Relaxed structures: Pm-3m YAg(100) on Fm-3m Cu(100)

1 cell of YAg(100) on 2 of Cu(100), with [001] along [001]; the film is strained by −1.1% and −1.1% in the plane and +1.3% along its normal. The learned potential PET-MAD placed the film on the substrate, for up to three pairs of terminations. DFT then relaxed up to 6 Å on each side of the interface, with the rest of the substrate held and the rest of the film rigid, and the same atoms of each slab alone.

The interface (4 Ag, 14 Cu and 4 Y atoms), relaxed in r2SCAN+rVV10:
22
Lattice="2.5239 2.5239 0 -2.5239 2.5239 0 0 0 40.32" pbc="T T F"
Cu 0 2.523 7.388
Cu 0 5.047 7.388
Cu -1.263 3.784 9.107
Cu 1.261 3.784 9.107
Cu 0.001 0.001 10.884
Cu 0.001 2.525 10.884
Cu -1.262 1.262 12.638
Cu 1.262 1.262 12.638
Cu 0.001 0.001 14.397
Cu 0.001 2.524 14.396
Cu -1.261 1.263 16.162
Cu -1.26 3.787 16.16
Cu 0.003 0.002 17.935
Cu 0.003 2.524 17.935
Y -1.247 3.786 20.24
Ag -1.243 1.264 22.148
Y -1.241 3.789 23.934
Ag -1.241 1.266 25.773
Y -1.241 3.789 27.602
Ag -1.239 1.269 29.405
Y -1.24 3.787 31.25
Ag -1.239 1.268 32.995

The strained slab of Pm-3m YAg(100) alone (4 Ag and 4 Y atoms), relaxed in r2SCAN+rVV10:
8
Lattice="2.5239 2.5239 0 -2.5239 2.5239 0 0 0 25.92" pbc="T T F"
Y -1.23 3.796 6.652
Ag -1.234 1.272 8.341
Y -1.236 3.791 10.227
Ag -1.236 1.269 12.046
Y -1.236 3.793 13.875
Ag -1.235 1.273 15.678
Y -1.236 3.791 17.523
Ag -1.235 1.272 19.268

The interface (4 Ag, 14 Cu and 4 Y atoms), relaxed in r2SCAN+rVV10:
22
Lattice="2.5239 2.5239 0 -2.5239 2.5239 0 0 0 38.4" pbc="T T F"
Cu 0 2.523 6.795
Cu 0 5.047 6.795
Cu -1.263 3.784 8.513
Cu 1.261 3.784 8.513
Cu 0.001 0.001 10.291
Cu 0.001 2.525 10.291
Cu -1.262 1.262 12.045
Cu 1.262 1.262 12.045
Cu 0 0 13.801
Cu 0 2.524 13.801
Cu -1.263 1.263 15.557
Cu 1.261 1.262 15.569
Cu -0.001 0.001 17.32
Cu -0.001 2.524 17.32
Ag 1.26 3.787 19.218
Y 1.259 1.263 20.754
Ag 1.259 3.787 22.577
Y 1.259 1.262 24.436
Ag 1.258 3.786 26.265
Y 1.259 1.26 28.085
Ag -1.263 1.264 29.97
Y 1.265 1.265 31.66

The strained slab of Pm-3m YAg(100) alone (4 Ag and 4 Y atoms), relaxed in r2SCAN+rVV10:
8
Lattice="2.5239 2.5239 0 -2.5239 2.5239 0 0 0 25.92" pbc="T T F"
Ag 1.257 3.786 6.604
Y 1.257 1.261 8.328
Ag 1.256 3.785 10.211
Y 1.256 1.26 12.046
Ag 1.256 3.784 13.875
Y 1.256 1.258 15.694
Ag 1.258 3.786 17.58
Y 1.262 1.263 19.269
